Relaxed point defects in SrGa12O19 (P63/mmc)

Each is one defect in a periodic cell, named by the atoms that it adds and removes. Nearby atoms may have rearranged, and its site needn't be the most stable one. Unless it was free, the lattice is the bulk crystal's, which may come from another functional.

One interstitial H atom (Ga72HO114Sr6, charge -1), loosely relaxed in r2SCAN:
193
Lattice="8.6981 5.0218 0 0 10.0436 0 0 0 22.7789" pbc="T T T"
Ga 2.902 5.026 0.009
Ga 8.682 5.025 0.007
H 2.902 10.043 0.012
Ga 5.819 10.048 0.006
Ga 0.02 6.685 0.629
Ga 5.782 6.685 0.629
Ga 2.901 11.565 0.572
O 2.9 3.386 1.185
O 1.55 5.765 1.223
O 4.252 5.765 1.222
O 7.314 5.78 1.217
O 0.004 8.472 1.213
O 5.797 8.473 1.211
O 7.185 10.803 1.217
O 1.238 0.806 1.281
O 8.691 8.364 1.27
O 4.564 10.851 1.28
O 5.809 13.386 1.27
O 2.899 8.253 1.359
Ga 1.444 4.135 2.484
Ga 4.355 4.134 2.484
Ga 2.902 6.686 2.544
Ga 8.692 6.69 2.523
Ga 1.458 9.176 2.504
Ga 4.343 9.177 2.504
Ga 7.273 9.187 2.499
Ga 5.809 11.711 2.524
Ga 7.224 14.211 2.497
O 0.013 4.953 3.441
O 2.9 4.987 3.45
O 5.786 4.953 3.441
O 7.285 7.539 3.437
O 2.9 9.998 3.416
O 7.214 12.564 3.438
O 1.395 2.527 3.474
O 1.486 7.543 3.478
O 4.317 7.544 3.477
O 5.817 10.012 3.479
O 4.406 12.57 3.474
O 8.682 15.034 3.479
Ga 0 6.674 4.344
Ga 5.8 6.673 4.344
Ga 2.9 11.704 4.336
Ga 5.801 10.024 5.613
Ga 8.696 15.045 5.609
O 2.904 3.167 5.711
Ga 2.899 5 5.65
O 1.308 5.91 5.712
O 4.486 5.917 5.713
O 7.107 5.915 5.706
O 5.821 8.192 5.714
Sr 2.898 8.372 5.71
Sr 8.693 8.364 5.702
O 1.591 10.928 5.703
O 4.201 10.92 5.705
O 7.385 10.943 5.705
O 8.685 13.214 5.713
Sr 5.804 13.386 5.703
Ga 5.8 6.689 7.069
Ga 2.899 11.705 7.065
Ga 8.697 11.71 7.07
O 1.411 2.524 7.972
O 2.898 5.013 7.977
O 5.798 4.971 7.977
O 1.489 7.547 7.975
O 4.31 7.548 7.973
O 7.286 7.544 7.982
O 0 10.037 7.988
O 2.899 9.994 7.982
O 5.799 10.035 7.986
O 8.697 9.994 7.977
O 4.387 12.566 7.974
O 7.212 12.567 7.981
Ga 0.002 1.678 8.901
Ga 1.438 4.171 8.898
Ga 4.359 4.17 8.899
Ga 2.9 6.7 8.9
Ga 1.459 9.194 8.902
Ga 4.34 9.195 8.901
Ga 7.258 9.193 8.901
Ga 5.799 11.721 8.901
Ga 7.239 14.216 8.901
O 0.001 3.343 10.139
O 2.899 8.364 10.138
O 5.798 13.387 10.137
O 2.897 3.457 10.199
O 1.547 5.797 10.2
O 4.251 5.797 10.2
O 7.344 5.795 10.205
O 0.001 8.478 10.203
O 5.798 8.477 10.204
O 1.352 10.82 10.204
O 4.446 10.819 10.204
O 7.151 10.818 10.205
Ga 0 6.691 10.78
Ga 5.798 6.691 10.78
Ga 2.899 11.714 10.78
Ga 2.899 5.019 11.396
Ga -0.001 10.041 11.399
Ga 5.798 10.04 11.398
Ga -0.001 3.347 12.02
Ga 5.799 3.348 12.02
Ga 2.899 8.37 12.019
O 0 1.561 12.594
O 1.548 4.242 12.592
O 4.25 4.243 12.592
O 7.346 4.241 12.594
O 2.899 6.582 12.593
O 1.352 9.264 12.594
O 4.446 9.264 12.594
O 7.15 9.263 12.594
O 5.799 11.604 12.594
O 2.899 1.676 12.66
O 0 6.696 12.66
O 5.797 6.697 12.66
Ga 1.459 0.847 13.895
Ga 2.899 3.34 13.895
Ga 1.439 5.869 13.894
Ga 4.359 5.87 13.894
Ga 7.239 5.868 13.896
Ga 0.001 8.362 13.898
Ga 5.798 8.363 13.898
Ga 4.34 10.89 13.895
Ga 7.258 10.89 13.895
O 0.001 0.005 14.813
O 1.487 2.494 14.82
O 4.311 2.494 14.819
O 2.899 5.027 14.812
O 0 5.068 14.816
O 5.798 5.068 14.816
O 1.413 7.516 14.822
O 4.385 7.516 14.821
O 7.209 7.516 14.819
O 5.799 10.049 14.814
O 2.899 10.092 14.818
O 7.287 12.538 14.819
Ga 5.8 3.354 15.727
Ga 2.9 8.381 15.732
Ga 8.697 8.376 15.727
Sr 2.901 1.682 17.086
O 1.314 4.131 17.084
O 4.488 4.13 17.083
O 7.109 4.128 17.089
Sr 0.006 6.703 17.093
Sr 5.799 6.704 17.093
O 2.901 6.874 17.086
O 8.691 6.874 17.082
O 7.391 9.149 17.087
O 1.592 9.153 17.091
O 4.21 9.155 17.091
O 5.81 11.897 17.081
Ga 0 0.021 17.181
Ga 2.901 5.043 17.156
Ga 5.802 10.065 17.176
Ga 0.002 3.375 18.45
Ga 5.801 3.375 18.45
Ga 2.902 8.385 18.46
O 1.487 2.509 19.32
O 4.319 2.508 19.322
O 2.901 5.059 19.346
O 8.682 5.057 19.315
O 1.396 7.523 19.325
O 4.407 7.522 19.324
O 5.82 10.078 19.313
O 0.017 5.096 19.352
O 5.787 5.096 19.353
O 7.215 7.53 19.355
O 2.901 10.099 19.367
O 7.288 12.552 19.352
Ga 1.459 0.872 20.286
Ga 2.902 3.361 20.257
Ga 1.446 5.914 20.312
Ga 4.356 5.914 20.312
Ga 7.226 5.883 20.293
Ga 5.811 8.381 20.272
Ga 4.345 10.914 20.284
Ga 7.275 10.906 20.291
Ga 8.69 13.402 20.274
O 2.902 1.79 21.436
O 5.808 6.707 21.525
O 1.241 9.247 21.51
O 4.562 9.247 21.508
O 8.692 11.73 21.525
O 0.003 1.577 21.579
O 1.551 4.285 21.573
O 4.253 4.285 21.574
O 7.315 4.268 21.577
O 2.901 6.663 21.612
O 7.187 9.292 21.576
O 5.802 11.621 21.578
Ga 0.02 3.365 22.165
Ga 5.783 3.363 22.165
Ga 2.901 8.528 22.22

One interstitial H atom (Ga168HO266Sr14, atomic moments summing to 0.8 μB), relaxed in r2SCAN:
449
Lattice="11.5974 10.0436 0 -2.8994 15.0655 0 0 0 22.7789" pbc="T T T"
Ga 2.9 5.027 -0.002
Ga 0 10.043 0.004
Ga 5.796 10.046 0.002
Ga 11.589 10.046 -0.001
H 0.004 15.06 0.021
Ga 2.91 15.068 -0.001
Ga 8.699 15.068 -0.002
Ga 5.798 20.09 -0.001
Ga 0.001 6.696 0.624
Ga 5.799 6.699 0.625
Ga 2.897 11.72 0.623
Ga 8.694 11.72 0.622
Ga 5.804 16.743 0.623
Ga -0.001 16.756 0.631
Ga 8.7 21.764 0.622
O 2.9 3.471 1.205
O 1.551 5.803 1.202
O 4.249 5.804 1.201
O 0 8.484 1.204
O 5.797 8.487 1.202
O -1.351 10.822 1.204
O 1.351 10.821 1.204
O 4.447 10.826 1.202
O 7.146 10.826 1.202
O 10.237 10.824 1.202
O 2.898 13.509 1.202
O 8.697 13.51 1.201
O 4.261 15.847 1.202
O 7.351 15.847 1.2
O 10.047 15.849 1.201
O -1.583 15.872 1.222
O 1.584 15.872 1.222
O 5.8 18.532 1.2
O 4.451 20.872 1.2
O 7.149 20.871 1.199
O 8.7 23.554 1.202
O -0.003 3.355 1.262
O 2.9 8.371 1.26
O 8.697 8.372 1.26
O 0.001 13.353 1.276
O 5.799 13.393 1.259
O 2.903 18.42 1.26
O 8.698 18.416 1.258
Ga -0.007 1.69 2.504
Ga 1.436 4.182 2.5
Ga 4.366 4.182 2.5
Ga 2.901 6.711 2.498
Ga -1.463 9.199 2.497
Ga 1.462 9.199 2.498
Ga 4.336 9.204 2.498
Ga 7.259 9.202 2.497
Ga 10.134 9.203 2.498
Ga 0.001 11.73 2.509
Ga 5.797 11.734 2.498
Ga -1.444 14.221 2.501
Ga 1.445 14.222 2.501
Ga 4.362 14.225 2.497
Ga 7.237 14.225 2.496
Ga 10.158 14.228 2.497
Ga 2.909 16.755 2.504
Ga 8.697 16.756 2.495
Ga 7.261 19.248 2.496
Ga 4.34 19.25 2.495
Ga 5.799 21.779 2.497
O 1.407 2.539 3.433
O -0.002 4.982 3.427
O 2.901 5.024 3.433
O 1.489 7.556 3.427
O 4.311 7.559 3.427
O 7.287 7.558 3.426
O -0.001 10.043 3.436
O 2.898 10.001 3.428
O 5.798 10.047 3.433
O 8.696 10.002 3.427
O 11.592 10.043 3.441
O -1.412 12.579 3.436
O 1.413 12.579 3.437
O 4.386 12.579 3.426
O 7.209 12.58 3.426
O 10.184 12.583 3.427
O 0.001 15.028 3.413
O 5.8 15.024 3.426
O 2.905 15.066 3.442
O 8.697 15.07 3.432
O 1.493 17.605 3.432
O 4.314 17.606 3.427
O 7.287 17.603 3.424
O 10.109 17.599 3.426
O 2.903 20.049 3.426
O 8.698 20.046 3.426
O 5.8 20.092 3.432
O 7.21 22.624 3.426
Ga 0.001 6.698 4.334
Ga 5.799 6.701 4.334
Ga 2.901 11.718 4.337
Ga 8.696 11.721 4.332
Ga 0.001 16.744 4.332
Ga 5.801 16.743 4.333
Ga 8.696 21.764 4.335
Ga -0.001 0.001 5.698
O 2.9 3.19 5.697
Sr 0.002 3.352 5.697
Ga 2.901 5.024 5.696
O 1.312 5.94 5.696
O 4.488 5.942 5.695
O -0.001 8.211 5.696
O 5.799 8.214 5.696
Sr 2.899 8.371 5.696
Sr 8.698 8.373 5.695
Ga 0 10.043 5.701
Ga 5.798 10.047 5.696
O -1.589 10.96 5.698
O 1.587 10.96 5.698
O 4.21 10.962 5.698
O 7.386 10.964 5.695
O 10.009 10.964 5.696
O 2.9 13.234 5.7
O 8.695 13.235 5.696
Sr 0 13.391 5.702
Sr 5.799 13.395 5.696
Ga 2.902 15.067 5.698
Ga 8.695 15.069 5.696
O -1.31 15.98 5.694
O 1.311 15.98 5.695
O 4.489 15.987 5.696
O 7.108 15.987 5.696
O 10.285 15.984 5.696
O 5.8 18.255 5.697
Sr 2.9 18.418 5.697
Sr 8.697 18.415 5.696
Ga 5.799 20.088 5.696
O 4.212 21.007 5.696
O 7.386 21.006 5.697
O 8.697 23.277 5.699
Ga 0.001 6.697 7.058
Ga 5.799 6.699 7.058
Ga 2.899 11.718 7.06
Ga 8.699 11.721 7.059
Ga 0 16.74 7.058
Ga 5.799 16.742 7.061
Ga 8.698 21.763 7.06
O 0 0.002 7.959
O 1.411 2.534 7.964
O 0 4.979 7.965
O 2.9 5.023 7.958
O 1.489 7.556 7.965
O 4.311 7.558 7.964
O 7.287 7.557 7.965
O -0.001 10.045 7.959
O 2.899 10 7.965
O 5.799 10.046 7.958
O 8.699 10.002 7.965
O -1.412 12.578 7.966
O 1.412 12.578 7.966
O 4.386 12.579 7.966
O 7.21 12.579 7.966
O 10.187 12.579 7.965
O 0 15.023 7.966
O 5.799 15.024 7.966
O 2.9 15.067 7.959
O 8.698 15.068 7.959
O 1.488 17.6 7.965
O 4.31 17.601 7.966
O 7.287 17.6 7.967
O 10.11 17.599 7.966
O 2.901 20.046 7.965
O 8.698 20.045 7.966
O 5.798 20.089 7.959
O 7.21 22.623 7.966
Ga 0 1.689 8.894
Ga 1.438 4.18 8.893
Ga 4.362 4.18 8.893
Ga 2.901 6.711 8.893
Ga -1.462 9.2 8.894
Ga 1.461 9.2 8.893
Ga 4.337 9.203 8.893
Ga 7.261 9.202 8.893
Ga 10.136 9.202 8.894
Ga 0 11.733 8.894
Ga 5.799 11.734 8.893
Ga -1.438 14.223 8.894
Ga 1.438 14.223 8.893
Ga 4.361 14.224 8.895
Ga 7.237 14.224 8.894
Ga 10.16 14.224 8.893
Ga 2.899 16.755 8.895
Ga 8.698 16.755 8.895
Ga 4.338 19.245 8.895
Ga 7.26 19.245 8.895
Ga 5.799 21.777 8.893
O 0 3.35 10.131
O 2.9 8.371 10.131
O 8.698 8.371 10.131
O 0 13.393 10.131
O 5.799 13.393 10.132
O 2.899 18.415 10.132
O 8.698 18.415 10.133
O 2.899 3.464 10.188
O 1.55 5.803 10.188
O 4.25 5.803 10.188
O 0 8.486 10.189
O 5.799 8.486 10.188
O -1.35 10.825 10.189
O 1.35 10.824 10.188
O 4.449 10.825 10.189
O 7.149 10.825 10.188
O 10.248 10.825 10.189
O 2.899 13.509 10.189
O 8.698 13.509 10.189
O -1.55 15.847 10.189
O 1.549 15.846 10.19
O 4.249 15.847 10.19
O 7.348 15.846 10.19
O 10.048 15.846 10.189
O 5.799 18.53 10.19
O 4.449 20.869 10.19
O 7.148 20.869 10.19
O 8.698 23.552 10.189
Ga 0 6.696 10.765
Ga 5.799 6.698 10.764
Ga 2.899 11.719 10.765
Ga 8.698 11.719 10.766
Ga -0.001 16.741 10.766
Ga 5.799 16.741 10.765
Ga 8.698 21.763 10.766
Ga 0 0.001 11.389
Ga 2.9 5.024 11.388
Ga 0 10.045 11.389
Ga 5.798 10.045 11.388
Ga 2.9 15.067 11.39
Ga 8.698 15.068 11.391
Ga 5.798 20.088 11.391
Ga 0 3.349 12.013
Ga 2.899 8.371 12.014
Ga 8.698 8.371 12.013
Ga -0.001 13.394 12.013
Ga 5.799 13.393 12.014
Ga 2.899 18.414 12.014
Ga 8.698 18.415 12.015
O -0.001 1.56 12.59
O 1.549 4.244 12.589
O 4.249 4.244 12.589
O 2.899 6.582 12.589
O 0 6.697 12.647
O 5.799 6.697 12.646
O -1.35 9.266 12.59
O 1.35 9.266 12.589
O 4.449 9.265 12.589
O 7.148 9.266 12.589
O 10.247 9.265 12.59
O 0 11.604 12.59
O 5.799 11.603 12.59
O 2.899 11.719 12.647
O 8.698 11.719 12.648
O -1.55 14.288 12.59
O 1.549 14.288 12.59
O 4.25 14.287 12.59
O 7.348 14.288 12.591
O 10.048 14.288 12.59
O 2.9 16.626 12.591
O 8.698 16.626 12.591
O 0 16.741 12.648
O 5.799 16.741 12.648
O 4.448 19.309 12.59
O 7.148 19.309 12.591
O 5.799 21.648 12.591
O 8.698 21.762 12.648
Ga 2.899 3.336 13.886
Ga 1.438 5.868 13.884
Ga 4.36 5.868 13.883
Ga 0 8.358 13.884
Ga 5.798 8.358 13.884
Ga -1.462 10.889 13.886
Ga 1.461 10.889 13.884
Ga 4.337 10.888 13.884
Ga 7.26 10.889 13.886
Ga 10.135 10.889 13.885
Ga 2.899 13.378 13.885
Ga 8.698 13.379 13.886
Ga -1.438 15.911 13.885
Ga 1.437 15.911 13.886
Ga 4.361 15.91 13.886
Ga 7.237 15.911 13.886
Ga 10.159 15.912 13.885
Ga 5.797 18.401 13.886
Ga 4.336 20.933 13.885
Ga 7.26 20.932 13.886
Ga 8.698 23.423 13.885
O 0 0.001 14.82
O 1.488 2.49 14.813
O 2.899 5.024 14.819
O 0 5.068 14.813
O 5.797 5.067 14.812
O -1.412 7.514 14.814
O 1.411 7.512 14.813
O 4.387 7.512 14.813
O 7.209 7.513 14.813
O 0 10.045 14.82
O 5.798 10.045 14.82
O 2.899 10.089 14.812
O 8.698 10.089 14.814
O -1.489 12.534 14.814
O 1.487 12.534 14.814
O 4.311 12.533 14.813
O 7.287 12.534 14.814
O 10.109 12.534 14.813
O -0.001 15.111 14.813
O 2.899 15.066 14.82
O 5.799 15.111 14.814
O 8.699 15.067 14.821
O 1.411 17.556 14.813
O 4.387 17.555 14.814
O 7.209 17.556 14.814
O 5.798 20.089 14.82
O 8.698 20.133 14.814
O 7.287 22.577 14.814
Ga 0 3.35 15.719
Ga 2.899 8.371 15.719
Ga 8.698 8.371 15.72
Ga -0.001 13.394 15.721
Ga 5.799 13.393 15.72
Ga 2.899 18.414 15.719
Ga 8.696 18.415 15.721
O -0.001 1.836 17.08
O 1.311 4.109 17.081
O 4.487 4.108 17.081
Ga 2.9 5.027 17.08
Sr 0.001 6.699 17.083
Sr 5.799 6.698 17.083
O 2.9 6.859 17.083
O -1.588 9.129 17.083
O 1.589 9.128 17.083
O 4.21 9.128 17.083
O 7.386 9.127 17.083
O 10.009 9.127 17.083
Ga 0.001 10.045 17.083
Ga 5.798 10.044 17.083
Ga 11.596 10.046 17.081
Sr 2.899 11.717 17.082
Sr 8.699 11.719 17.084
O 0 11.878 17.082
O 5.802 11.878 17.082
O 4.489 14.148 17.083
O 7.111 14.15 17.083
O -1.31 14.154 17.084
O 1.311 14.153 17.084
O 10.286 14.151 17.082
Ga 2.902 15.067 17.08
Ga 8.697 15.069 17.083
Sr 0 16.743 17.077
Sr 5.798 16.74 17.083
O 2.901 16.9 17.08
O 8.698 16.902 17.083
O 4.21 19.171 17.082
O 7.385 19.172 17.083
Ga 5.797 20.088 17.083
Sr 8.697 21.761 17.082
O 5.796 21.922 17.083
Ga -0.002 3.35 18.444
Ga 2.899 8.371 18.447
Ga 8.696 8.372 18.446
Ga -0.001 13.391 18.447
Ga 5.802 13.393 18.445
Ga 2.901 18.415 18.443
Ga 8.696 18.415 18.445
O 1.487 2.49 19.342
O 2.899 5.026 19.344
O 0 10.045 19.346
O 5.799 10.044 19.347
O 11.592 10.048 19.338
O -1.493 12.53 19.347
O 1.492 12.53 19.347
O 2.904 15.069 19.337
O 8.7 15.068 19.346
O 1.412 17.555 19.342
O 5.797 20.088 19.346
O 0.001 5.069 19.352
O 5.797 5.067 19.353
O -1.412 7.514 19.353
O 1.41 7.514 19.354
O 4.387 7.513 19.354
O 7.209 7.512 19.354
O 2.901 10.088 19.354
O 8.696 10.09 19.352
O 4.315 12.531 19.352
O 7.288 12.534 19.352
O 10.11 12.535 19.353
O 0 15.106 19.365
O 5.802 15.111 19.351
O 4.387 17.555 19.352
O 7.209 17.556 19.353
O 8.696 20.131 19.352
O 7.284 22.574 19.351
Ga 2.899 3.338 20.271
Ga 1.436 5.87 20.283
Ga 4.361 5.87 20.284
Ga -0.001 8.359 20.284
Ga 5.799 8.357 20.283
Ga -1.465 10.887 20.279
Ga 1.464 10.887 20.281
Ga 4.339 10.885 20.284
Ga 7.26 10.889 20.282
Ga 10.134 10.889 20.281
Ga 2.907 13.379 20.275
Ga 8.699 13.38 20.281
Ga -1.444 15.913 20.278
Ga 1.444 15.913 20.277
Ga 4.363 15.909 20.28
Ga 7.238 15.912 20.281
Ga 10.16 15.912 20.282
Ga 5.797 18.401 20.281
Ga 4.335 20.932 20.282
Ga 7.258 20.929 20.283
Ga 8.69 23.423 20.274
O -0.001 6.699 21.521
O 5.799 6.698 21.521
O 2.903 11.716 21.518
O 8.698 11.72 21.519
O 5.8 16.742 21.518
O -0.001 16.78 21.502
O 8.695 21.759 21.518
O 0.001 1.561 21.577
O 1.549 4.248 21.576
O 4.25 4.248 21.576
O 2.899 6.585 21.577
O -1.349 9.267 21.579
O 1.349 9.267 21.579
O 4.449 9.264 21.579
O 7.146 9.267 21.579
O 10.237 9.267 21.576
O 0 11.598 21.575
O 5.8 11.604 21.578
O -1.583 14.264 21.556
O 1.583 14.264 21.556
O 4.261 14.289 21.576
O 7.351 14.289 21.576
O 10.049 14.288 21.577
O 2.899 16.625 21.576
O 8.699 16.627 21.577
O 4.447 19.309 21.578
O 7.147 19.308 21.578
O 5.797 21.648 21.577
Ga -0.001 13.38 22.143
Ga 0.002 3.35 22.157
Ga 2.899 8.373 22.156
Ga 8.693 8.371 22.156
Ga 5.804 13.393 22.155
Ga 2.897 18.415 22.156
Ga 8.698 18.416 22.154
